Relaxed surfaces of Cu3Sn (Pmmn)

Miller indices refer to the conventional cell with roughly a = 4.3 Å, b = 5.4 Å, c = 4.8 Å. A slab's termination, or an adsorbate's site, needn't be the most stable one. Unless it was free, the lattice is the bulk crystal's, which may come from another functional.

A (001) slab with Sn8 beyond the crystal's formula (Cu24Sn16), relaxed in r2SCAN:
40
Lattice="4.2876 0 0 0 10.9202 0 0 0 25.7918" pbc="T T F"
Sn 0.965 5.776 6.126
Sn 3.109 1.226 6.724
Sn 3.109 4.123 7.292
Sn 3.109 9.123 7.355
Sn 0.965 1.337 8.791
Sn 0.965 6.897 8.796
Cu 0.965 4.192 9.022
Cu 0.965 9.507 9.175
Cu 3.109 10.832 9.603
Cu 3.109 2.858 9.662
Cu 3.109 5.444 9.811
Cu 3.109 8.134 9.858
Cu 0.965 2.761 11.147
Cu 0.965 0.084 11.194
Cu 0.965 5.498 11.254
Cu 0.965 8.099 11.345
Cu 3.109 1.395 11.744
Cu 3.109 6.79 11.999
Sn 3.109 9.612 12.075
Sn 3.109 4.059 12.219
Sn 0.965 1.401 13.573
Sn 0.965 6.769 13.717
Cu 0.965 9.59 13.793
Cu 0.965 4.065 14.047
Cu 3.109 8.281 14.447
Cu 3.109 10.882 14.538
Cu 3.109 2.699 14.645
Cu 3.109 5.377 14.597
Cu 0.965 8.246 15.934
Cu 0.965 0.016 15.98
Cu 0.965 2.602 16.13
Cu 0.965 5.549 16.189
Cu 3.109 6.873 16.616
Cu 3.109 1.268 16.77
Sn 3.109 4.123 17
Sn 3.109 9.484 16.996
Sn 0.965 7.258 18.437
Sn 0.965 1.337 18.5
Sn 0.965 4.234 19.068
Sn 3.109 10.604 19.666

A (001) slab with Sn6 beyond the crystal's formula (Cu24Sn14), relaxed in r2SCAN:
38
Lattice="4.2876 0 0 0 10.9202 0 0 0 31.9368" pbc="T T F"
Sn 1.072 2.802 9.518
Sn 3.216 4.734 10.309
Sn 3.216 9.189 10.509
Sn 1.072 6.871 11.772
Sn 1.072 1.199 11.868
Cu 1.072 4.135 12.058
Cu 1.072 9.469 12.237
Cu 3.216 2.838 12.602
Cu 3.216 10.772 12.777
Cu 3.216 5.475 12.875
Cu 3.216 8.151 12.989
Cu 1.072 2.692 14.188
Cu 1.072 5.508 14.277
Cu 1.072 10.908 14.329
Cu 1.072 8.117 14.41
Cu 3.216 1.378 14.769
Cu 3.216 6.785 15.068
Sn 3.216 4.066 15.15
Sn 3.216 9.556 15.299
Sn 1.072 1.364 16.638
Sn 1.072 6.854 16.787
Cu 1.072 4.135 16.868
Cu 1.072 9.542 17.168
Cu 3.216 2.803 17.526
Cu 3.216 0.013 17.608
Cu 3.216 5.412 17.66
Cu 3.216 8.228 17.749
Cu 1.072 2.769 18.948
Cu 1.072 5.445 19.062
Cu 1.072 0.148 19.159
Cu 1.072 8.082 19.335
Cu 3.216 1.451 19.7
Cu 3.216 6.785 19.878
Sn 3.216 9.721 20.069
Sn 3.216 4.049 20.164
Sn 1.072 1.731 21.428
Sn 1.072 6.186 21.628
Sn 3.216 8.119 22.419

A (001) slab with Sn2 beyond the crystal's formula (Cu12Sn6), relaxed in r2SCAN:
18
Lattice="4.2876 0 0 0 5.4601 0 0 0 25.3776" pbc="T T F"
Sn 3.216 4.095 7.155
Sn 1.072 1.365 8.484
Cu 1.072 4.095 8.88
Cu 3.216 2.748 9.518
Cu 3.216 5.442 9.518
Cu 1.072 0.06 11.026
Cu 1.072 2.67 11.026
Cu 3.216 1.365 11.649
Sn 3.216 4.095 11.916
Sn 1.072 1.365 13.462
Cu 1.072 4.095 13.729
Cu 3.216 2.79 14.351
Cu 3.216 5.4 14.351
Cu 1.072 0.018 15.859
Cu 1.072 2.712 15.859
Cu 3.216 1.365 16.497
Sn 3.216 4.095 16.894
Sn 1.072 1.365 18.223

A (001) slab with Cu2Sn6 beyond the crystal's formula (Cu26Sn14), relaxed in r2SCAN:
40
Lattice="4.2876 0 0 0 10.9202 0 0 0 31.9368" pbc="T T F"
Sn 1.072 2.665 9.303
Sn 3.216 4.663 10.236
Sn 3.216 9.737 10.442
Cu 3.216 1.611 10.504
Sn 1.072 6.841 11.75
Sn 1.072 1.207 11.967
Cu 1.072 4.074 12.022
Cu 1.072 9.462 12.206
Cu 3.216 2.889 12.743
Cu 3.216 5.459 12.806
Cu 3.216 8.18 12.806
Cu 3.216 10.8 12.895
Cu 1.072 2.71 14.243
Cu 1.072 5.448 14.232
Cu 1.072 8.067 14.315
Cu 1.072 10.906 14.39
Cu 3.216 1.379 14.922
Cu 3.216 6.789 14.933
Sn 3.216 4.103 15.227
Sn 3.216 9.497 15.241
Sn 1.072 1.423 16.695
Sn 1.072 6.817 16.71
Cu 1.072 4.131 17.004
Cu 1.072 9.542 17.015
Cu 3.216 0.015 17.547
Cu 3.216 2.853 17.622
Cu 3.216 5.472 17.705
Cu 3.216 8.21 17.694
Cu 1.072 0.12 19.042
Cu 1.072 2.74 19.131
Cu 1.072 5.461 19.131
Cu 1.072 8.031 19.194
Cu 3.216 1.458 19.73
Cu 3.216 6.846 19.914
Sn 3.216 9.713 19.97
Sn 3.216 4.079 20.187
Cu 1.072 9.309 21.432
Sn 1.072 1.183 21.495
Sn 1.072 6.257 21.701
Sn 3.216 8.255 22.634

A (001) slab with Cu2Sn8 beyond the crystal's formula (Cu26Sn16), relaxed in r2SCAN:
42
Lattice="4.2876 0 0 0 10.9202 0 0 0 31.9368" pbc="T T F"
Sn 1.072 5.844 8.936
Sn 1.072 2.582 8.979
Sn 3.216 4.017 10.444
Cu 3.216 6.693 10.394
Sn 3.216 9.43 10.432
Sn 1.072 1.317 11.737
Sn 1.072 6.923 11.917
Cu 1.072 9.599 12.204
Cu 1.072 4.066 12.252
Cu 3.216 0.019 12.754
Cu 3.216 2.701 12.827
Cu 3.216 5.388 12.824
Cu 3.216 8.241 12.835
Cu 1.072 0.085 14.314
Cu 1.072 2.674 14.319
Cu 1.072 5.519 14.318
Cu 1.072 8.178 14.369
Cu 3.216 1.373 14.958
Cu 3.216 6.825 14.959
Sn 3.216 4.099 15.215
Sn 3.216 9.575 15.181
Sn 1.072 6.821 16.722
Sn 1.072 1.345 16.756
Cu 1.072 4.095 16.977
Cu 1.072 9.547 16.979
Cu 3.216 2.743 17.568
Cu 3.216 5.401 17.619
Cu 3.216 8.246 17.618
Cu 3.216 10.835 17.623
Cu 1.072 2.679 19.102
Cu 1.072 5.533 19.113
Cu 1.072 8.219 19.11
Cu 1.072 10.901 19.183
Cu 3.216 1.321 19.732
Cu 3.216 6.854 19.685
Sn 3.216 3.997 20.02
Sn 3.216 9.604 20.2
Sn 1.072 1.49 21.505
Cu 1.072 4.228 21.543
Sn 1.072 6.903 21.493
Sn 3.216 5.076 23.001
Sn 3.216 8.338 22.958

A (001) slab with CuSn7 beyond the crystal's formula (Cu28Sn16), relaxed in r2SCAN:
44
Lattice="4.2876 0 0 0 10.9202 0 0 0 31.9368" pbc="T T F"
Sn 1.072 5.787 8.859
Sn 1.072 0.201 9.024
Cu 1.072 8.256 9.834
Sn 3.216 4.12 10.374
Cu 3.216 6.907 10.371
Sn 3.216 9.611 10.386
Sn 1.072 1.395 11.744
Sn 1.072 6.76 12.027
Cu 1.072 4.071 12.2
Cu 1.072 9.571 12.188
Cu 3.216 2.735 12.736
Cu 3.216 0.012 12.792
Cu 3.216 5.41 12.832
Cu 3.216 8.275 12.839
Cu 1.072 0.073 14.231
Cu 1.072 2.672 14.309
Cu 1.072 5.47 14.38
Cu 1.072 8.204 14.382
Cu 3.216 1.389 14.926
Cu 3.216 6.84 14.976
Sn 3.216 4.081 15.185
Sn 3.216 9.614 15.233
Sn 1.072 1.306 16.704
Sn 1.072 6.839 16.751
Cu 1.072 4.08 16.961
Cu 1.072 9.531 17.011
Cu 3.216 2.716 17.555
Cu 3.216 5.45 17.557
Cu 3.216 8.248 17.628
Cu 3.216 10.847 17.705
Cu 1.072 2.645 19.098
Cu 1.072 5.51 19.105
Cu 1.072 10.908 19.144
Cu 1.072 8.185 19.201
Cu 3.216 1.349 19.749
Cu 3.216 6.849 19.737
Sn 3.216 4.16 19.91
Sn 3.216 9.526 20.193
Sn 1.072 1.309 21.55
Cu 1.072 4.013 21.566
Sn 1.072 6.8 21.563
Cu 3.216 2.664 22.103
Sn 3.216 10.719 22.913
Sn 3.216 5.133 23.078

A (001) slab with Sn8 beyond the crystal's formula (Cu30Sn18), relaxed in r2SCAN:
48
Lattice="4.2876 0 0 0 10.9202 0 0 0 27.1689" pbc="T T F"
Sn 3.216 6.805 6.067
Sn 1.072 2.843 6.235
Sn 1.072 10.735 6.25
Cu 1.072 5.548 7.243
Cu 1.072 8.077 7.235
Cu 3.216 1.349 7.666
Sn 3.216 4.18 8.015
Sn 3.216 9.432 8.04
Sn 1.072 1.351 9.425
Sn 1.072 6.829 9.621
Cu 1.072 4.146 9.819
Cu 1.072 9.497 9.812
Cu 3.216 2.727 10.342
Cu 3.216 10.902 10.376
Cu 3.216 5.445 10.5
Cu 3.216 8.208 10.538
Cu 1.072 0.009 11.892
Cu 1.072 2.67 11.864
Cu 1.072 5.492 12.028
Cu 1.072 8.187 12.043
Cu 3.216 1.359 12.558
Cu 3.216 6.822 12.668
Sn 3.216 4.058 12.772
Sn 3.216 9.583 12.863
Sn 1.072 1.338 14.306
Sn 1.072 6.862 14.397
Cu 1.072 4.098 14.501
Cu 1.072 9.561 14.611
Cu 3.216 2.733 15.126
Cu 3.216 5.428 15.141
Cu 3.216 8.25 15.305
Cu 3.216 10.911 15.276
Cu 1.072 2.712 16.631
Cu 1.072 5.475 16.669
Cu 1.072 0.018 16.793
Cu 1.072 8.193 16.827
Cu 3.216 6.774 17.35
Cu 3.216 1.424 17.357
Sn 3.216 4.091 17.547
Sn 3.216 9.569 17.744
Sn 1.072 1.488 19.129
Sn 1.072 6.741 19.154
Cu 1.072 9.571 19.503
Cu 3.216 2.843 19.934
Cu 3.216 5.372 19.926
Sn 3.216 0.185 20.919
Sn 3.216 8.077 20.934
Sn 1.072 4.116 21.102

A (001) slab with Sn2 beyond the crystal's formula (Cu24Sn10), relaxed in r2SCAN:
34
Lattice="4.2876 0 0 0 10.9202 0 0 0 25.3776" pbc="T T F"
Sn 3.216 3.577 7.243
Sn 1.072 1.321 8.49
Sn 1.072 6.8 8.536
Cu 1.072 4.05 8.946
Cu 1.072 9.569 9.076
Cu 3.216 5.36 9.434
Cu 3.216 8.155 9.468
Cu 3.216 0.016 9.567
Cu 3.216 2.651 9.701
Cu 1.072 5.48 11.025
Cu 1.072 8.068 11.019
Cu 1.072 0.114 11.099
Cu 1.072 2.666 11.096
Cu 3.216 6.773 11.609
Cu 3.216 1.341 11.84
Sn 3.216 9.514 11.804
Sn 3.216 4.105 11.947
Sn 1.072 6.816 13.431
Cu 1.072 9.579 13.537
Sn 1.072 1.406 13.574
Cu 1.072 4.147 13.768
Cu 3.216 8.254 14.282
Cu 3.216 10.806 14.278
Cu 3.216 2.852 14.358
Cu 3.216 5.441 14.353
Cu 1.072 8.269 15.677
Cu 1.072 10.904 15.811
Cu 1.072 2.765 15.91
Cu 1.072 5.56 15.944
Cu 3.216 1.351 16.301
Cu 3.216 6.871 16.432
Sn 3.216 4.121 16.841
Sn 3.216 9.599 16.887
Sn 1.072 7.343 18.135

A (001) slab with Cu2Sn4 beyond the crystal's formula (Cu26Sn12), relaxed in r2SCAN:
38
Lattice="5.4601 0 0 0 8.5753 0 0 0 25.7918" pbc="T T F"
Sn 4.095 1.094 7.302
Sn 4.095 5.346 7.395
Cu 1.365 1.073 7.514
Sn 1.365 3.368 8.639
Sn 1.365 7.352 8.637
Cu 4.095 7.483 9.139
Cu 4.095 3.234 9.151
Cu 2.77 1.071 9.703
Cu 5.42 1.071 9.703
Cu 2.77 5.359 9.782
Cu 5.42 5.359 9.782
Cu 0.083 3.212 11.228
Cu 2.647 3.212 11.228
Cu 0.072 7.507 11.226
Cu 2.658 7.507 11.226
Cu 1.365 1.075 11.819
Cu 1.365 5.355 11.912
Sn 4.095 1.086 12.109
Sn 4.095 5.344 12.153
Sn 1.365 7.519 13.639
Sn 1.365 3.202 13.683
Cu 4.095 7.508 13.879
Cu 4.095 3.213 13.973
Cu 2.813 1.076 14.564
Cu 5.378 1.076 14.564
Cu 2.802 5.356 14.566
Cu 5.388 5.356 14.566
Cu 0.04 7.503 16.009
Cu 2.69 7.503 16.009
Cu 0.04 3.217 16.089
Cu 2.69 3.217 16.089
Cu 1.365 1.054 16.64
Cu 1.365 5.379 16.652
Sn 4.095 0.92 17.153
Sn 4.095 5.511 17.154
Cu 4.095 3.215 18.278
Sn 1.365 7.517 18.397
Sn 1.365 3.194 18.49

A (001) slab with H added as an adsorbate (Cu24HSn8), relaxed in r2SCAN with the first 16 atoms held:
33
Lattice="4.2876 5.4601 0 -4.2876 5.4601 0 0 0 22.352" pbc="T T F"
Sn 1.072 1.365 5.865
Sn 1.072 6.825 5.865
Cu -3.216 4.095 6.33
Cu 1.072 4.095 6.33
Cu -1.072 2.711 6.789
Cu -1.072 5.479 6.789
Cu 3.216 5.479 6.789
Cu -1.072 8.171 6.789
Cu 1.072 2.651 8.347
Cu -3.216 5.539 8.347
Cu 1.072 5.539 8.347
Cu 1.072 8.111 8.347
Cu -1.072 1.365 9.02
Cu -1.072 6.825 9.02
Sn -1.072 4.095 9.077
Sn 3.216 4.095 9.077
Sn 1.065 1.365 10.741
Sn 1.073 6.825 10.779
Cu -3.217 4.103 10.883
Cu 1.071 4.087 10.883
Cu -1.075 2.8 11.497
Cu -1.078 5.398 11.49
Cu 3.213 5.39 11.497
Cu -1.078 8.252 11.49
Cu 1.042 2.743 13.084
Cu -3.246 5.447 13.084
Cu 1.016 5.457 13.096
Cu 1.016 8.194 13.096
Cu 3.154 6.825 13.519
Cu -1.146 6.825 13.568
Sn -1.103 4.073 13.951
Sn 3.185 4.117 13.951
H -2.867 6.825 14.018

A (001) slab with H added as an adsorbate (Cu24HSn8), relaxed in r2SCAN with the first 16 atoms held:
33
Lattice="4.2876 5.4601 0 -4.2876 5.4601 0 0 0 22.352" pbc="T T F"
Sn 1.072 1.365 5.865
Sn 1.072 6.825 5.865
Cu -3.216 4.095 6.33
Cu 1.072 4.095 6.33
Cu -1.072 2.711 6.789
Cu -1.072 5.479 6.789
Cu 3.216 5.479 6.789
Cu -1.072 8.171 6.789
Cu 1.072 2.651 8.347
Cu -3.216 5.539 8.347
Cu 1.072 5.539 8.347
Cu 1.072 8.111 8.347
Cu -1.072 1.365 9.02
Cu -1.072 6.825 9.02
Sn -1.072 4.095 9.077
Sn 3.216 4.095 9.077
Sn 1.072 1.366 10.741
Sn 1.072 6.825 10.772
Cu -3.216 4.099 10.877
Cu 1.072 4.091 10.88
Cu -1.073 2.795 11.497
Cu -1.072 5.397 11.496
Cu 3.216 5.397 11.496
Cu -1.071 8.255 11.497
Cu 1.072 2.774 13.071
Cu -3.216 5.417 13.069
Cu 1.072 5.477 13.099
Cu 1.072 8.176 13.099
Cu -1.017 1.366 13.552
Cu -1.127 6.826 13.552
H 1.072 1.366 13.997
Sn -1.072 4.096 13.955
Sn 3.215 4.096 13.955

A (001) slab with H added as an adsorbate (Cu24HSn8), relaxed in r2SCAN with the first 16 atoms held:
33
Lattice="4.2876 5.4601 0 -4.2876 5.4601 0 0 0 22.352" pbc="T T F"
Sn 1.072 1.365 5.865
Sn 1.072 6.825 5.865
Cu -3.216 4.095 6.33
Cu 1.072 4.095 6.33
Cu -1.072 2.711 6.789
Cu -1.072 5.479 6.789
Cu 3.216 5.479 6.789
Cu -1.072 8.171 6.789
Cu 1.072 2.651 8.347
Cu -3.216 5.539 8.347
Cu 1.072 5.539 8.347
Cu 1.072 8.111 8.347
Cu -1.072 1.365 9.02
Cu -1.072 6.825 9.02
Sn -1.072 4.095 9.077
Sn 3.216 4.095 9.077
Sn 1.072 1.365 10.795
Cu -3.216 4.095 10.778
Cu 1.072 4.095 10.778
Sn 1.072 6.825 10.795
Cu -1.072 2.81 11.485
Cu -1.072 5.38 11.485
Cu 3.216 5.363 11.532
Cu -1.072 8.288 11.532
Cu 1.093 2.784 13.062
Cu -3.236 5.407 13.062
Cu 1.093 5.407 13.062
Cu 1.051 8.244 13.062
Cu -1.072 1.368 13.491
Cu -1.072 6.822 13.491
Sn -1.072 4.095 13.943
Sn 3.216 4.095 14.112
H 3.216 4.095 15.839
